Relaxed surfaces of Pr2Ti2O5S2 (I4/mmm)

Miller indices refer to the conventional cell with roughly a = 3.9 Å, c = 23.0 Å. A slab's termination, or an adsorbate's site, needn't be the most stable one. Unless it was free, the lattice is the bulk crystal's, which may come from another functional.

A (001) slab (5 O, 2 Pr, 2 S and 2 Ti atoms), relaxed in r2SCAN:
11
Lattice="3.8655 0 0 0 3.8655 0 0 0 25.0638" pbc="T T F"
S 0 0 7.74
Pr 1.933 1.933 8.698
O 1.933 0 10.318
O 0 1.933 10.318
Ti 0 0 10.738
O 0 0 12.532
Ti 0 0 14.326
O 1.933 0 14.746
O 0 1.933 14.746
Pr 1.933 1.933 16.365
S 0 0 17.324
